Relaxed structures from a DFT study of the reaction Si-OH + HCl → Si-Cl + H2O of one molecule with one Si-OH bond in amorphous SiO2 with one OH group to six Si (modelled as Si36O75H6)

They can include metastable forms, forms that only their symmetry keeps from distorting, and reference structures, such as a clean host or a free molecule. Many lattices were held, and may come from another functional. Learned potentials proposed many of the starting structures, and made any amorphous part.

A cell of the film with the gas or its products, at a minimum along the reaction's path (1 Cl, 7 H, 75 O and 36 Si atoms), relaxed in r2SCAN+rVV10:
119
Lattice="11.7475 0.0264 -0.0917 0.0264 11.8436 -0.0586 -0.0916 -0.0584 12.0127" pbc="T T T"
Si 2.793 6.462 0.121
Si 5.601 10.46 0.118
O 9.125 10.764 0.303
Si 9.993 7.426 0.391
O 0.506 9.997 0.442
O 9.603 5.877 0.515
O 1.938 7.799 0.461
O 2.043 5.135 0.615
Si 9.503 0.446 0.677
Si 10.036 4.348 0.828
O 4.265 6.695 0.763
O 11.117 0.485 0.885
O 4.951 9.295 1.02
O 6.022 11.756 0.983
Si 2.705 1.557 1.176
O 1.949 0.151 1.399
Si 0.54 11.271 1.431
O 11.462 4.358 1.562
O 1.796 2.765 1.703
O 8.911 3.628 1.751
Si 1.315 4.294 1.777
Si 4.776 7.869 1.756
O 10.474 8.036 1.801
O 4.099 1.526 1.984
O 8.866 0.999 2.061
O 6.624 2.257 2.13
Si 5.608 1.004 2.178
O 6.203 7.466 2.414
Si 8.193 2.399 2.548
O 3.618 8.031 2.882
O 7.51 9.766 2.863
O 0.324 10.787 2.949
H 7.021 10.562 3.126
O 1.745 5.008 3.154
Si 10.189 7.753 3.361
Si 7.191 8.286 3.416
O 5.752 0.191 3.589
O 8.603 7.523 3.589
O 10.971 6.404 3.771
Cl 11.309 1.85 4.121
O 8.267 2.596 4.159
Si 3.282 8.809 4.247
O 10.782 8.981 4.211
Si 0.323 9.931 4.308
O 4.15 10.157 4.287
O 1.704 9.055 4.407
O 2.365 2.971 4.649
Si 1.96 4.533 4.675
O 7.012 4.73 4.759
Si 4.852 11.525 4.762
H 5.428 3.604 4.946
O 6.457 8.331 4.857
O 5.044 2.713 4.973
O 9.701 4.56 5.103
O 3.595 0.663 5.165
Si 8.28 3.818 5.224
Si 10.92 5.59 5.163
H 6.719 5.474 5.314
H 11.434 2.175 5.372
Si 3.574 2.255 5.437
O 3.201 5.275 5.384
O 0.572 4.782 5.495
H 3.273 6.244 5.468
O 3.884 7.872 5.465
O 0.16 10.866 5.609
Si 5.431 7.907 6.011
O 5.835 11.28 6.022
O 10.694 6.675 6.34
O 5.873 6.434 6.526
O 8.13 3.463 6.819
O 3.2 2.473 7.008
H 0.337 3.555 7.228
O 5.528 8.951 7.217
Si 0.035 10.693 7.21
O 11.586 2.761 7.257
Si 6.177 10.431 7.358
O 5.117 4.126 7.546
O 7.762 10.245 7.535
O 1.165 9.627 7.625
O 10.342 10.158 7.567
Si 5.73 5.572 7.906
Si 10.151 6.715 7.86
O 0.29 0.256 7.987
O 9.013 7.893 7.974
Si 3.714 3.542 8.083
Si 8.347 4.226 8.246
O 9.628 5.213 8.209
O 2.342 7.392 8.24
Si 9.028 9.51 8.223
O 2.681 4.785 8.308
Si 0.1 1.728 8.599
O 7.151 5.281 8.567
O 5.512 11.139 8.65
O 11.395 7.046 8.818
Si 2 8.882 8.76
O 4.717 6.366 8.87
Si 3.097 6.196 8.991
O 3.431 9.594 8.962
O 3.102 0.32 9.336
O 8.426 3.139 9.445
O 10.587 1.718 9.506
O 1.357 2.202 9.496
O 3.909 2.816 9.514
Si 4.137 10.932 9.483
H 11.231 7.172 9.772
O 8.987 9.811 9.817
Si 2.809 1.743 10.03
O 1.232 8.953 10.179
Si 9.498 2.433 10.44
O 2.767 6.244 10.547
O 4.396 10.853 11.066
Si 8.357 9.655 11.296
O 6.766 9.865 11.277
O 8.898 1.299 11.436
O 10.132 3.563 11.407
O 11.165 7.667 11.406
O 2.899 1.697 11.62
Si 0.748 8.596 11.664
O 8.622 8.151 11.831

A cell of the film with the gas or its products, at a minimum along the reaction's path (1 Cl, 7 H, 75 O and 36 Si atoms), relaxed in r2SCAN+rVV10:
119
Lattice="11.7475 0.0264 -0.0917 0.0264 11.8436 -0.0586 -0.0916 -0.0584 12.0127" pbc="T T T"
Si 2.918 6.31 -0.01
O 2.223 7.761 0.054
Si 5.538 10.268 0.109
O 9.097 10.681 0.117
Si 9.991 7.393 0.3
O 1.864 5.144 0.395
Si 9.526 0.341 0.521
O 9.584 5.852 0.538
O 0.657 9.797 0.617
O 11.146 0.317 0.688
Si 9.991 4.311 0.788
O 4.26 6.439 0.885
O 5.912 11.601 0.949
Si 2.76 1.549 1.034
O 4.896 9.095 1.008
O 1.978 0.149 1.18
Si 0.608 11.223 1.36
O 1.817 2.756 1.513
O 11.423 4.253 1.53
Si 1.282 4.265 1.627
O 8.867 3.551 1.676
O 10.127 8.176 1.702
Si 4.726 7.697 1.795
O 8.961 0.899 1.939
O 4.102 1.499 1.925
Si 5.577 0.887 2.133
O 6.668 2.074 2.087
Si 8.24 2.264 2.453
O 6.16 7.351 2.475
O 7.397 9.729 2.693
O 3.532 7.887 2.881
O 0.427 10.963 2.948
O 1.809 5.003 2.951
H 6.946 10.527 3.014
Si 10.064 7.884 3.276
Si 7.112 8.304 3.392
O 5.675 0.092 3.559
O 10.905 6.543 3.594
O 8.526 7.598 3.707
O 8.425 2.456 4.061
O 10.71 9.139 4.052
Si 3.184 8.726 4.207
Si 0.311 9.997 4.238
O 4.006 10.096 4.17
O 1.603 8.99 4.335
O 2.17 2.949 4.505
Si 1.918 4.551 4.498
O 7.016 4.537 4.558
O 4.871 2.652 4.706
Si 4.681 11.463 4.674
H 5.322 3.507 4.771
O 6.32 8.504 4.785
O 3.406 0.62 4.938
O 9.708 4.585 4.871
H 6.753 5.361 5.002
Si 10.869 5.69 4.968
Si 8.348 3.741 5.057
Si 3.414 2.209 5.226
O 0.551 4.953 5.249
O 3.207 5.201 5.217
H 3.288 6.163 5.355
O 3.813 7.838 5.457
O 0.194 10.893 5.579
Si 5.391 7.886 5.935
O 5.531 11.249 6.029
O 10.586 6.738 6.162
O 5.951 6.393 6.27
O 8.215 3.417 6.656
O 3.145 2.405 6.822
Cl 11.527 2.768 6.962
O 5.515 8.857 7.197
Si 0.023 10.601 7.163
O 5.079 4.079 7.256
O 7.682 10.32 7.271
Si 6.075 10.38 7.282
O 10.265 10.2 7.434
O 1.053 9.41 7.515
Si 5.737 5.502 7.628
Si 10.03 6.798 7.687
O 8.874 7.96 7.729
Si 3.72 3.464 7.868
O 9.559 5.282 8.031
Si 8.908 9.566 8.02
O 0.397 0.059 8.091
Si 8.379 4.189 8.086
O 2.705 4.706 8.191
O 7.09 5.14 8.39
O 4.709 6.382 8.501
O 2.172 7.248 8.509
Si 0.164 1.549 8.635
O 11.149 7.228 8.749
O 5.501 10.974 8.67
Si 1.856 8.811 8.766
Si 3.174 6.081 8.931
O 3.31 9.51 8.864
H 0.961 4.481 9.208
H 11.583 6.463 9.206
O 3.154 0.227 9.314
O 3.997 2.723 9.282
O 8.547 3.096 9.275
O 1.444 2.127 9.437
Si 4.099 10.772 9.46
O 10.687 1.625 9.57
O 8.766 9.887 9.599
O 0.38 4.954 9.826
Si 2.929 1.689 9.922
O 1.05 9.102 10.138
Si 9.526 2.401 10.37
O 3.241 5.861 10.511
H 0.744 4.8 10.712
O 4.324 10.613 11.04
Si 8.311 9.575 11.114
O 8.89 1.258 11.338
O 6.717 9.674 11.293
O 10.08 3.546 11.36
O 3.084 1.742 11.51
O 8.743 8.056 11.459
O 11.332 7.491 11.578
Si 0.811 8.519 11.621

A cell of the film after the reaction, with the volatile product taken out (1 Cl, 5 H, 74 O and 36 Si atoms), relaxed in r2SCAN+rVV10:
116
Lattice="11.7475 0.0264 -0.0917 0.0264 11.8436 -0.0586 -0.0916 -0.0584 12.0127" pbc="T T T"
Si 2.792 6.364 0.004
Si 5.538 10.351 0.063
O 9.108 10.701 0.174
Si 9.976 7.392 0.28
O 1.964 7.72 0.329
O 1.962 5.056 0.426
O 0.528 9.899 0.415
O 9.616 5.838 0.464
Si 9.502 0.374 0.571
O 11.121 0.403 0.738
O 4.231 6.558 0.729
Si 10.025 4.298 0.751
O 5.921 11.671 0.915
O 4.899 9.178 0.962
Si 2.743 1.509 1.065
O 1.973 0.099 1.198
Si 0.565 11.232 1.32
O 1.768 2.686 1.547
O 11.44 4.268 1.515
O 8.887 3.557 1.64
Si 1.302 4.22 1.631
Si 4.725 7.756 1.705
O 10.376 8.088 1.674
O 8.911 0.915 1.981
O 4.079 1.485 1.969
Si 5.58 0.924 2.128
O 6.642 2.141 2.078
O 6.159 7.376 2.368
Si 8.216 2.31 2.453
O 7.406 9.727 2.719
O 3.557 7.926 2.822
O 0.386 10.87 2.886
O 1.821 4.936 2.973
H 6.932 10.517 3.028
Si 10.143 7.816 3.243
Si 7.136 8.259 3.328
O 5.721 0.108 3.537
O 8.571 7.548 3.522
O 10.951 6.48 3.63
O 8.391 2.513 4.057
O 10.743 9.063 4.065
Si 3.235 8.73 4.176
Si 0.321 9.963 4.22
O 4.106 10.075 4.184
O 1.66 9.024 4.329
O 2.226 2.89 4.538
Si 1.959 4.489 4.515
O 7.043 4.62 4.605
Si 4.771 11.453 4.679
O 4.926 2.637 4.787
H 5.321 3.52 4.829
O 6.41 8.339 4.77
O 9.742 4.556 4.917
O 3.491 0.584 5.015
Si 10.924 5.635 5.005
Si 8.346 3.772 5.085
H 6.736 5.378 5.133
O 3.254 5.156 5.21
Si 3.467 2.177 5.293
O 0.598 4.888 5.277
H 3.32 6.119 5.342
O 3.853 7.801 5.396
O 0.163 10.889 5.54
Si 5.411 7.845 5.921
O 5.694 11.232 5.984
O 10.657 6.68 6.208
O 5.902 6.364 6.377
O 8.21 3.434 6.681
O 3.169 2.391 6.879
Cl 11.519 2.816 7.028
O 5.514 8.864 7.148
Si 0.026 10.621 7.133
Si 6.13 10.359 7.276
O 5.099 4.054 7.355
O 7.728 10.223 7.36
O 1.082 9.463 7.483
O 10.296 10.165 7.455
Si 5.737 5.481 7.745
Si 10.127 6.721 7.732
O 8.974 7.885 7.839
Si 3.698 3.483 7.921
O 0.386 0.087 8.047
Si 8.389 4.176 8.123
O 9.61 5.231 8.116
Si 8.977 9.499 8.088
O 2.686 4.732 8.17
O 2.332 7.319 8.168
O 7.132 5.157 8.442
Si 1.955 8.807 8.65
O 5.531 11.018 8.623
Si 0.135 1.548 8.661
O 4.736 6.298 8.703
O 11.362 7.092 8.69
O 3.363 9.577 8.793
Si 3.122 6.122 8.872
O 3.171 0.289 9.268
O 8.519 3.066 9.298
O 3.924 2.791 9.367
Si 4.123 10.842 9.407
O 1.376 2.09 9.534
O 10.623 1.545 9.562
H 11.202 7.159 9.65
O 8.888 9.807 9.678
Si 2.887 1.706 9.963
O 1.22 8.923 10.089
Si 9.508 2.369 10.378
O 2.856 6.156 10.439
O 4.328 10.684 10.992
Si 8.314 9.6 11.173
O 6.722 9.783 11.236
O 10.127 3.527 11.322
O 11.176 7.603 11.324
O 8.85 1.274 11.383
O 3.083 1.689 11.548
O 8.619 8.079 11.642
Si 0.758 8.532 11.574

A cell of the film with the gas or its products, at a minimum along the reaction's path (1 Cl, 7 H, 75 O and 36 Si atoms), relaxed in r2SCAN+rVV10:
119
Lattice="12.1212 -0.1404 -0.359 -0.1419 11.7578 -0.3131 -0.3611 -0.3112 11.8695" pbc="T T T"
O 8.02 0.871 -0.177
O 9.331 9.603 -0.211
O 0.455 0.004 -0.007
Si 1.968 0.536 0.179
O 10.563 1.398 0.248
Si 7.655 4.312 0.185
O 8.845 3.301 0.583
O 7.974 5.846 0.552
Si 9.06 1.702 0.741
O 1.818 2.044 0.731
Si 2.261 3.588 0.733
O 6.32 3.75 0.882
O 2.565 11.289 0.909
O 3.505 7.639 1.162
O 3.762 3.588 1.307
O 11.423 9.243 1.341
Si 9.808 9.25 1.291
O 1.321 4.559 1.622
O 9.398 7.744 1.709
Si 8.071 6.835 1.837
Si 5.14 4.146 1.889
O 6.864 7.93 1.876
O 5.08 5.743 2.011
O 0.503 7.043 2.236
O 8.924 1.222 2.271
O 9.182 10.35 2.289
Si 2.148 10.913 2.442
Si 4.015 6.866 2.482
Si 0.276 8.575 2.706
O 1.68 9.378 2.665
Si 1.258 5.711 2.762
O 5.804 10.196 2.797
O 1.066 0.147 3.109
O 8.101 5.842 3.112
Si 6.175 8.665 3.143
O 2.765 6.139 3.206
Si 9.339 0.05 3.319
O 5.468 3.492 3.31
O 3.392 11.141 3.422
O 4.795 7.869 3.481
O 5.664 0.92 3.825
O 11.709 8.445 3.815
Si 4.955 11.17 3.778
O 10.835 0.304 3.886
O 0.45 5.136 4.029
H 8.056 6.133 4.03
O 0.411 2.507 4.061
Si 0.249 0.914 4.256
O 3.369 2.283 4.263
Si 4.99 2.327 4.289
H 7.503 0.601 4.42
O 7.198 8.648 4.39
O 8.306 0.073 4.56
H 2.915 1.826 4.985
Si 0.279 3.843 4.962
O 10.913 3.65 5.26
Si 11.207 8.652 5.326
O 5.069 10.765 5.334
O 9.621 9.028 5.393
O 0.927 0.542 5.687
Si 8.086 8.631 5.724
O 5.561 2.655 5.756
H 5.915 10.596 5.774
O 1.4 3.927 6.133
O 8.018 7.087 6.234
O 11.441 7.289 6.161
O -0.035 9.964 6.353
H 3.601 6.451 6.584
Cl 2.929 7.563 6.596
Si 0.452 11.45 6.711
Si 10.422 3.962 6.765
O 8.97 4.677 6.764
O 7.401 9.625 6.83
O 4.846 5.026 6.85
Si 4.926 3.401 7.025
O 3.43 2.8 7.277
H 5.568 5.511 7.296
O 11.533 4.968 7.411
Si 8.498 6.096 7.421
O 11.52 0.265 7.496
Si 1.979 3.485 7.572
Si 11.338 6.56 7.6
O 1.8 11.482 7.606
O 10.408 2.635 7.68
Si 11.602 1.698 8.242
O 5.935 3.071 8.235
O 9.807 6.729 8.152
O 0.935 2.471 8.273
O 7.211 5.9 8.379
Si 7.239 9.745 8.451
O 2.289 4.679 8.629
O 3.63 10.214 8.936
O 7.088 11.305 8.929
O 0.296 7.249 9.001
O 5.913 8.971 8.988
Si 2.168 10.861 9.047
H 7.255 5.293 9.143
O 8.543 9.025 9.088
O 1.012 9.77 9.335
O 11.426 1.493 9.83
Si 5.699 3.061 9.822
Si 4.74 9.593 9.93
O 9.897 11.029 9.871
Si 2.906 4.618 10.124
Si 0.4 8.47 10.054
O 4.314 3.809 10.158
O 11.007 8.625 10.165
Si 9.634 9.466 10.195
O 5.698 1.524 10.301
O 6.963 3.904 10.451
O 2.326 0.179 10.589
Si 6.546 0.18 10.596
O 3.157 6.103 10.675
O 5.401 10.784 10.83
Si 10.966 0.374 10.9
O 4.046 8.522 10.896
O 1.87 3.836 11.086
O 1.413 8.032 11.235
Si 2.934 7.497 11.45

A cell of the film with the gas or its products, at a minimum along the reaction's path (1 Cl, 7 H, 75 O and 36 Si atoms), relaxed in r2SCAN+rVV10:
119
Lattice="12.1212 -0.1404 -0.359 -0.1419 11.7578 -0.3131 -0.3611 -0.3112 11.8695" pbc="T T T"
O 9.295 9.591 -0.255
Si 7.629 4.301 0.124
Si 1.952 0.515 0.155
O 10.489 1.343 0.195
O 8.824 3.298 0.526
O 7.958 5.832 0.493
Si 8.989 1.69 0.664
O 1.788 2.025 0.693
Si 2.245 3.566 0.673
O 6.297 3.743 0.829
O 2.555 11.289 0.901
O 3.541 7.741 1.208
Si 9.769 9.234 1.248
O 3.739 3.544 1.271
O 11.383 9.237 1.311
O 1.315 4.549 1.569
O 9.372 7.724 1.664
Si 5.115 4.11 1.849
Si 8.062 6.792 1.795
O 6.836 7.859 1.872
O 5.027 5.706 1.985
O 8.839 1.184 2.186
O 0.472 7.03 2.167
O 9.136 10.327 2.249
Si 2.121 10.903 2.425
Si 4 6.856 2.477
O 1.631 9.376 2.634
Si 1.228 5.7 2.706
Si 0.239 8.556 2.659
O 5.776 10.104 2.773
O 1.062 0.165 3.098
O 8.124 5.774 3.051
Si 9.295 0.041 3.249
O 2.72 6.154 3.171
Si 6.173 8.588 3.151
O 5.464 3.428 3.261
O 3.365 11.078 3.42
O 4.809 7.781 3.535
O 5.638 0.842 3.698
Si 4.939 11.105 3.73
O 10.796 0.312 3.798
O 11.694 8.398 3.778
O 0.346 2.528 4.046
O 0.422 5.139 3.983
H 8.035 6.043 3.972
Si 0.207 0.931 4.218
O 3.348 2.229 4.18
Si 4.971 2.234 4.203
H 7.468 0.579 4.362
O 7.226 8.589 4.372
O 8.283 0.072 4.509
H 2.882 1.719 4.858
Si 0.235 3.867 4.947
O 10.875 3.719 5.266
Si 11.236 8.624 5.3
O 5.089 10.75 5.297
O 9.642 8.938 5.399
O 0.88 0.577 5.657
O 5.519 2.433 5.718
Si 8.092 8.599 5.723
H 5.953 10.627 5.719
Cl 4.653 5.21 5.933
O 1.356 3.943 6.12
O 11.592 7.293 6.151
O 7.974 7.095 6.318
O -0.046 9.989 6.277
Si 0.428 11.467 6.675
Si 4.845 3.377 6.831
Si 10.417 3.997 6.792
O 7.417 9.656 6.773
O 8.97 4.718 6.864
O 3.387 2.805 7.259
O 11.555 4.979 7.433
O 11.501 0.273 7.474
Si 8.537 6.157 7.51
Si 1.942 3.513 7.563
Si 11.419 6.58 7.595
O 1.781 11.49 7.567
O 10.405 2.648 7.674
H 4.202 6.504 7.833
O 5.833 3.436 8.094
O 9.896 6.827 8.106
Si 11.59 1.701 8.233
O 0.919 2.485 8.272
Si 7.249 9.775 8.394
O 2.282 4.715 8.606
O 7.381 6.034 8.619
H 5.506 6.601 8.636
O 4.54 6.536 8.737
O 7.117 11.338 8.839
O 5.91 9.026 8.928
O 3.51 10.065 8.886
O 0.372 7.246 9.022
O 8.53 9.022 9.038
Si 2.106 10.833 9.006
H 7.377 5.31 9.273
O 0.877 9.814 9.27
Si 5.663 3.185 9.682
O 11.413 1.474 9.817
O 9.907 10.989 9.82
Si 4.702 9.582 9.867
O 5.706 1.599 9.988
Si 2.886 4.663 10.119
Si 0.392 8.496 10.056
O 4.295 3.857 10.179
O 10.984 8.572 10.168
Si 9.62 9.433 10.157
Si 6.489 0.253 10.435
O 6.954 3.92 10.383
O 2.313 0.13 10.565
O 5.299 10.889 10.654
Si 10.946 0.341 10.871
O 2.976 6.083 10.855
O 4.109 8.52 10.917
O 1.857 3.774 11.015
O 1.455 8.183 11.235
Si 2.942 7.555 11.488
O -0.069 11.431 11.542
O 7.545 0.636 11.589

A cell of the film after the reaction, with the volatile product taken out (1 Cl, 5 H, 74 O and 36 Si atoms), relaxed in r2SCAN+rVV10:
116
Lattice="12.1212 -0.1404 -0.359 -0.1419 11.7578 -0.3131 -0.3611 -0.3112 11.8695" pbc="T T T"
O 9.29 9.54 -0.261
Si 1.961 0.544 0.136
O 10.515 1.341 0.228
Si 7.637 4.294 0.154
O 7.959 5.824 0.526
O 8.837 3.292 0.55
Si 9.009 1.686 0.683
O 1.795 2.061 0.653
Si 2.248 3.6 0.713
O 6.305 3.725 0.856
O 2.574 11.324 0.879
O 3.501 7.61 1.118
Si 9.775 9.212 1.244
O 3.744 3.56 1.3
O 11.391 9.223 1.28
O 1.3 4.536 1.63
O 9.382 7.711 1.694
Si 8.056 6.8 1.816
O 6.844 7.889 1.848
Si 5.129 4.116 1.871
O 5.059 5.712 1.998
O 8.832 1.176 2.2
O 0.478 7.029 2.206
O 9.145 10.318 2.233
Si 3.997 6.845 2.449
Si 2.135 10.917 2.398
Si 0.256 8.572 2.644
O 1.656 9.38 2.578
Si 1.232 5.703 2.752
O 5.793 10.153 2.757
O 1.063 0.158 3.08
O 8.084 5.8 3.086
Si 6.164 8.625 3.116
Si 9.296 0.023 3.249
O 2.737 6.148 3.183
O 5.462 3.457 3.292
O 3.374 11.099 3.397
O 4.773 7.846 3.455
Si 4.943 11.13 3.731
O 10.798 0.301 3.786
O 5.644 0.876 3.751
O 11.709 8.472 3.76
O 0.355 2.514 4.028
O 0.436 5.141 4.033
H 7.998 6.075 4.007
Si 0.208 0.918 4.205
O 3.35 2.247 4.216
Si 4.972 2.271 4.242
H 7.491 0.577 4.394
O 7.191 8.597 4.358
O 8.289 0.038 4.512
H 2.887 1.761 4.913
Si 0.239 3.837 4.952
O 10.875 3.669 5.258
Si 11.211 8.635 5.277
O 5.069 10.735 5.29
O 9.616 8.955 5.359
O 0.864 0.55 5.647
O 5.533 2.527 5.735
Si 8.073 8.588 5.698
H 5.925 10.593 5.722
O 1.361 3.876 6.123
O 11.544 7.272 6.082
Cl 4.622 5.322 6.256
O 7.986 7.07 6.256
O -0.075 9.972 6.315
Si 0.407 11.457 6.674
Si 10.409 3.981 6.775
O 8.963 4.699 6.829
O 7.396 9.621 6.772
Si 4.853 3.407 6.894
O 3.404 2.765 7.281
O 11.55 4.975 7.394
O 11.483 0.269 7.473
Si 8.515 6.137 7.473
Si 11.392 6.576 7.537
Si 1.951 3.461 7.565
O 1.765 11.489 7.557
O 10.402 2.649 7.682
O 5.868 3.368 8.136
O 9.877 6.814 8.067
Si 11.577 1.691 8.239
O 0.921 2.455 8.297
Si 7.23 9.741 8.392
O 2.279 4.67 8.601
O 7.357 6.027 8.567
O 7.106 11.309 8.841
O 0.358 7.269 8.938
O 5.885 9.003 8.934
O 3.546 10.137 8.876
O 8.523 9.01 9.034
Si 2.118 10.857 8.998
H 7.353 5.337 9.251
O 0.922 9.812 9.296
Si 5.682 3.153 9.718
O 11.39 1.466 9.822
Si 4.709 9.619 9.873
O 9.896 10.978 9.853
O 5.714 1.575 10.046
Si 0.387 8.477 10.015
Si 2.897 4.655 10.098
O 10.986 8.566 10.134
O 4.291 3.828 10.168
Si 9.612 9.414 10.153
O 6.954 3.91 10.419
O 2.315 0.17 10.544
Si 6.52 0.235 10.454
O 3.16 6.161 10.585
O 5.334 10.88 10.697
Si 10.944 0.335 10.886
O 4.07 8.568 10.903
O 1.861 3.918 11.093
O 1.43 8.081 11.188
Si 2.945 7.528 11.411
O -0.053 11.44 11.538
O 7.593 0.62 11.587

A cell of the film after the gas was taken out (6 H, 75 O and 36 Si atoms), relaxed in r2SCAN+rVV10:
117
Lattice="12.1212 -0.1404 -0.359 -0.1419 11.7578 -0.3131 -0.3611 -0.3112 11.8695" pbc="T T T"
O 8.011 0.878 -0.186
O 9.321 9.586 -0.209
O 0.464 0.003 0.006
Si 1.977 0.539 0.184
Si 7.659 4.31 0.189
O 10.558 1.381 0.26
O 8.849 3.297 0.584
O 7.985 5.842 0.556
Si 9.053 1.696 0.74
O 1.825 2.049 0.727
Si 2.272 3.592 0.745
O 6.326 3.754 0.895
O 2.577 11.297 0.915
O 3.501 7.623 1.162
O 3.77 3.58 1.324
Si 9.801 9.242 1.294
O 11.417 9.241 1.336
O 1.33 4.555 1.641
O 9.399 7.737 1.725
Si 8.074 6.825 1.845
Si 5.147 4.144 1.906
O 6.862 7.915 1.881
O 5.076 5.741 2.03
O 0.493 7.036 2.241
O 8.908 1.214 2.269
O 9.174 10.344 2.29
Si 2.154 10.909 2.443
Si 4.01 6.865 2.492
O 1.68 9.373 2.648
Si 0.273 8.574 2.697
Si 1.254 5.71 2.776
O 5.813 10.188 2.783
O 1.073 0.141 3.118
O 8.104 5.828 3.117
Si 6.177 8.659 3.143
O 2.755 6.157 3.224
Si 9.335 0.045 3.315
O 5.479 3.495 3.329
O 3.397 11.115 3.427
O 4.788 7.877 3.484
O 5.66 0.917 3.781
O 11.717 8.457 3.811
Si 4.966 11.169 3.758
O 10.833 0.299 3.873
O 0.448 5.134 4.044
H 8.033 6.111 4.037
O 0.402 2.505 4.057
O 3.367 2.274 4.247
Si 0.246 0.913 4.255
Si 4.989 2.313 4.285
H 7.52 0.623 4.433
O 7.198 8.639 4.392
O 8.305 0.066 4.561
H 2.909 1.855 4.99
Si 0.276 3.834 4.971
O 10.911 3.644 5.273
Si 11.212 8.653 5.322
O 5.098 10.773 5.318
O 9.623 9.009 5.393
O 0.914 0.55 5.693
Si 8.085 8.621 5.726
O 5.552 2.582 5.765
H 5.956 10.662 5.751
O 1.398 3.901 6.14
O 11.482 7.29 6.149
O 8.014 7.081 6.244
O -0.044 9.972 6.354
O 4.767 4.981 6.709
Si 0.443 11.457 6.717
Si 10.427 3.966 6.779
O 8.977 4.683 6.788
O 7.409 9.623 6.829
Si 4.914 3.394 6.998
H 5.401 5.575 7.136
O 3.43 2.766 7.293
O 11.545 4.975 7.412
Si 8.506 6.105 7.441
O 11.513 0.267 7.509
Si 1.989 3.469 7.578
Si 11.355 6.568 7.591
O 1.795 11.483 7.608
O 10.415 2.644 7.701
O 9.829 6.755 8.137
O 5.933 3.135 8.221
Si 11.604 1.7 8.258
O 0.939 2.466 8.292
O 7.247 5.934 8.428
Si 7.241 9.745 8.449
O 2.292 4.67 8.632
O 3.601 10.173 8.935
O 7.097 11.306 8.921
O 0.322 7.263 8.986
O 5.907 8.981 8.985
Si 2.156 10.861 9.05
O 8.542 9.023 9.089
H 7.277 5.305 9.172
O 0.981 9.79 9.342
O 11.425 1.488 9.845
Si 5.704 3.084 9.805
Si 4.736 9.597 9.933
O 9.907 11.014 9.884
Si 2.911 4.624 10.126
Si 0.397 8.475 10.057
O 4.318 3.818 10.171
O 11.002 8.601 10.173
Si 9.632 9.451 10.201
O 5.709 1.539 10.261
O 6.968 3.909 10.456
O 2.335 0.176 10.593
Si 6.545 0.194 10.577
O 3.16 6.12 10.653
O 5.384 10.81 10.809
Si 10.97 0.364 10.913
O 4.064 8.528 10.918
O 1.881 3.858 11.105
O 1.424 8.047 11.231
Si 2.941 7.501 11.452

A cell of the film with the gas or its products, at a minimum along the reaction's path (1 Cl, 7 H, 75 O and 36 Si atoms), relaxed in r2SCAN+rVV10:
119
Lattice="12.1212 -0.1404 -0.359 -0.1419 11.7578 -0.3131 -0.3611 -0.3112 11.8695" pbc="T T T"
O 9.512 10.366 -0.249
O 7.782 1.041 -0.1
O 10.366 1.616 -0.12
O 0.386 0.277 0.067
Si 1.948 0.679 0.187
Si 7.435 4.316 0.262
Si 2.125 3.802 0.548
O 8.704 3.402 0.633
O 7.737 5.858 0.6
Si 8.981 1.803 0.663
O 1.985 2.206 0.721
O 3.627 4.209 0.931
O 9.018 8.106 0.881
O 2.478 11.353 0.884
O 6.167 3.749 1.063
Si 9.67 9.559 1.135
O 3.544 7.448 1.18
O 11.229 9.327 1.439
O 1.123 4.669 1.485
Si 8.106 7.031 1.639
Si 4.88 4.154 1.925
O 6.785 7.782 2.149
O 9.11 1.249 2.161
O 0.261 7.114 2.212
O 8.986 10.399 2.325
Si 2.06 10.935 2.407
O 5.015 5.64 2.526
Si 3.9 6.814 2.627
O 1.519 9.415 2.621
Si 1.045 5.768 2.676
Si 0.106 8.642 2.742
H 9.88 6.277 2.844
O 8.931 6.445 2.938
O 5.805 10.141 2.931
O 1.033 0.228 3.091
O 4.611 3.075 3.054
O 2.519 6.194 3.218
Si 9.308 0.125 3.311
Si 6.066 8.596 3.338
O 3.344 11.014 3.346
H 8.334 4.961 3.621
O 4.6 7.92 3.578
O 10.812 0.219 3.912
O 0.159 5.131 3.861
O 11.601 8.446 3.882
Si 4.859 11.084 3.851
O 5.561 0.85 4.008
Cl 7.797 3.83 3.992
O 0.249 2.515 4.162
H 7.396 0.686 4.346
Si 0.207 0.909 4.287
Si 4.677 2.178 4.367
O 8.275 0.308 4.526
O 7.015 8.596 4.626
O 3.134 1.821 4.674
Si 0.121 3.927 4.931
O 10.8 3.815 5.312
Si 11.091 8.655 5.403
O 4.845 10.64 5.407
H 2.871 1.375 5.489
O 9.504 9.011 5.473
O 5.412 2.903 5.6
O 0.921 0.444 5.671
Si 7.979 8.64 5.896
H 5.671 10.537 5.902
O 1.327 4.18 5.986
O 11.359 7.303 6.25
O -0.146 9.958 6.438
O 7.903 7.175 6.554
Si 0.399 11.438 6.729
Si 10.335 4.054 6.839
O 4.875 5.224 6.84
Si 4.892 3.613 6.949
O 8.893 4.761 6.967
O 7.343 9.726 6.951
O 3.381 3.038 7.187
O 11.497 0.354 7.443
Si 1.919 3.696 7.408
H 5.523 5.725 7.359
O 11.474 5.017 7.513
O 1.742 11.455 7.638
O 10.352 2.676 7.669
Si 8.442 6.159 7.675
Si 11.286 6.607 7.715
O 0.908 2.593 8.02
Si 11.63 1.807 8.135
O 5.846 3.146 8.178
O 9.791 6.795 8.335
O 2.155 4.876 8.495
Si 7.193 9.83 8.569
O 7.212 5.956 8.694
O 3.558 10.182 9.002
O 7.009 11.384 9.036
O 0.269 7.321 9.085
O 5.888 9.024 9.122
Si 2.118 10.888 9.1
O 8.526 9.161 9.209
H 7.207 5.266 9.381
O 0.962 9.827 9.467
O 10.126 11.174 9.536
O 11.622 1.66 9.739
Si 5.503 3.092 9.751
O 4.09 3.815 10.014
Si 2.736 4.713 9.994
Si 4.673 9.619 10.03
Si 9.716 9.73 10.136
O 5.483 1.551 10.227
Si 0.363 8.515 10.171
O 10.972 8.719 10.279
O 6.704 3.898 10.537
O 2.287 0.258 10.589
Si 6.378 0.272 10.644
O 3.071 6.165 10.591
Si 10.985 0.565 10.735
O 1.594 3.961 10.878
O 5.268 10.859 10.905
O 4.007 8.544 11.015
O 1.377 8.051 11.351
Si 2.899 7.476 11.506
